Relaxed surfaces of AgHg2GaTe4 (I-42m)

Miller indices refer to the conventional cell with roughly a = 6.5 Å, c = 13.0 Å. A slab's termination, or an adsorbate's site, needn't be the most stable one. Unless it was free, the lattice is the bulk crystal's, which may come from another functional.

A (001) slab (2 Ag, 2 Ga, 4 Hg and 8 Te atoms), relaxed in r2SCAN+rVV10 with the first 8 atoms held:
16
Lattice="6.4205 0 0 0 6.4205 0 0 0 25.499" pbc="T T F"
Hg 3.21 0 10.342
Hg 0 3.21 10.342
Te 1.545 1.545 12.014
Te 4.876 4.876 12.014
Ga 0 0 13.485
Ag 3.21 3.21 13.485
Te 4.876 1.545 14.955
Te 1.545 4.876 14.955
Ga 3.21 3.21 6.569
Ag 0 0 8.266
Te 4.593 1.827 8.644
Te 1.827 4.593 8.644
Hg 3.21 0 16.662
Hg 0 3.21 16.662
Te 2.223 2.223 18.254
Te 4.197 4.197 18.254

A (110) slab (3 Ag, 3 Ga, 6 Hg and 12 Te atoms), relaxed in r2SCAN+rVV10 with the first 8 atoms held:
24
Lattice="7.7529 0 0 -2.4357 7.3603 0 0 0 25.8357" pbc="T T F"
Ag 0 0 11.74
Te 2.571 1.049 11.74
Ga 2.659 3.68 11.74
Te 5.129 4.59 11.74
Te 1.467 4.541 13.924
Hg 3.876 0 14.01
Hg -1.218 3.68 14.01
Te 6.561 0.861 14.096
Te 2.543 0.805 6.958
Te 5.352 4.693 6.958
Ag 3.08 3.376 7.792
Ga -2.076 7.1 7.783
Hg 3.775 0.055 9.363
Te 6.507 0.9 9.427
Hg 6.451 3.759 9.363
Te 1.422 4.574 9.608
Te 2.452 0.998 16.243
Te 5.14 4.718 16.243
Ga -2.43 7.356 16.295
Ag 2.426 3.848 16.48
Hg -0.73 3.58 17.909
Hg 1.689 6.928 17.909
Te 6.613 0.823 18.48
Te 1.562 4.472 19.036

A (101) slab (6 Ag, 6 Ga, 12 Hg and 24 Te atoms), relaxed in r2SCAN+rVV10:
48
Lattice="6.4205 0 0 0 14.1139 0 0 0 31.5532" pbc="T T F"
Te 5.205 5.056 7.794
Te 1.942 11.819 7.868
Ag 0.006 13.495 8.443
Hg 3.247 3.999 9.178
Te 1.639 7.514 9.198
Te 4.363 0.772 9.298
Hg 0.373 9.983 9.273
Ga 6.355 5.685 10.023
Ga 3.194 12.648 10.008
Te 1.289 3.54 10.914
Te 4.69 10.642 10.903
Hg 6.271 0.928 11.314
Hg 3.071 8.333 11.443
Te 4.846 6.248 12.104
Te 1.692 13.158 12.143
Ag 3.198 4.129 12.85
Ag 6.388 11.164 13.048
Te 4.956 2.109 13.63
Te 1.643 9.089 13.767
Hg 3.21 0.068 14.337
Hg 0.015 6.841 14.344
Te 1.597 4.654 15.084
Te 4.668 11.814 15.102
Ga 0 2.671 15.768
Ga 3.21 9.738 15.786
Te 1.458 0.594 16.451
Te 4.807 7.755 16.469
Hg 3.226 5.568 17.209
Hg 0 12.34 17.216
Te 4.854 3.32 17.786
Te 1.746 10.3 17.923
Ag 3.178 1.245 18.505
Ag 6.408 8.28 18.703
Te 1.635 6.16 19.449
Te 4.902 13.365 19.41
Hg 6.281 4.075 20.11
Hg 3.06 11.481 20.239
Te 4.499 8.869 20.64
Te 1.479 1.766 20.65
Ga 3.145 6.724 21.53
Ga 6.404 13.875 21.545
Hg 3.583 2.426 22.28
Te 1.153 11.637 22.255
Te 4.849 4.895 22.355
Hg 0.037 8.409 22.375
Ag 3.216 13.028 23.11
Te 5.152 0.589 23.685
Te 1.995 7.353 23.759

A (102) slab (5 Ag, 5 Ga, 10 Hg and 20 Te atoms), relaxed in r2SCAN+rVV10:
40
Lattice="6.4205 0 0 0 17.9687 0 0 0 23.6115" pbc="T T F"
Te 4.892 8.967 6.867
Te 4.735 13.581 7.05
Te 5.062 4.372 7.24
Te 4.681 17.732 7.219
Ag 3.701 6.7 7.791
Hg 3.584 11.149 7.857
Hg 3.548 2.231 8.01
Ga 3.532 15.575 8.037
Te 1.421 6.588 9.345
Hg 6.011 8.831 9.375
Ag 6.188 13.283 9.404
Ga 6.351 4.432 9.493
Hg 6.339 17.832 9.522
Te 1.534 15.502 9.63
Te 1.415 2.237 9.724
Te 1.482 11.089 9.661
Hg 3.103 6.672 11.549
Te 4.821 4.405 11.665
Ag 3.294 2.102 11.806
Ga 2.992 11.086 11.806
Te 4.653 13.168 11.759
Te 4.653 9.004 11.852
Te 4.821 17.767 11.947
Hg 3.103 15.5 12.062
Te 1.415 1.967 13.887
Te 1.534 6.671 13.981
Te 1.482 11.083 13.95
Hg 6.339 4.34 14.089
Ga 6.351 17.74 14.119
Ag 6.188 8.889 14.208
Hg 6.011 13.341 14.237
Te 1.421 15.585 14.267
Hg 3.548 1.973 15.602
Ga 3.532 6.597 15.574
Hg 3.584 11.023 15.755
Ag 3.701 15.472 15.821
Te 4.681 4.441 16.392
Te 5.062 17.801 16.372
Te 4.735 8.592 16.562
Te 4.892 13.205 16.744
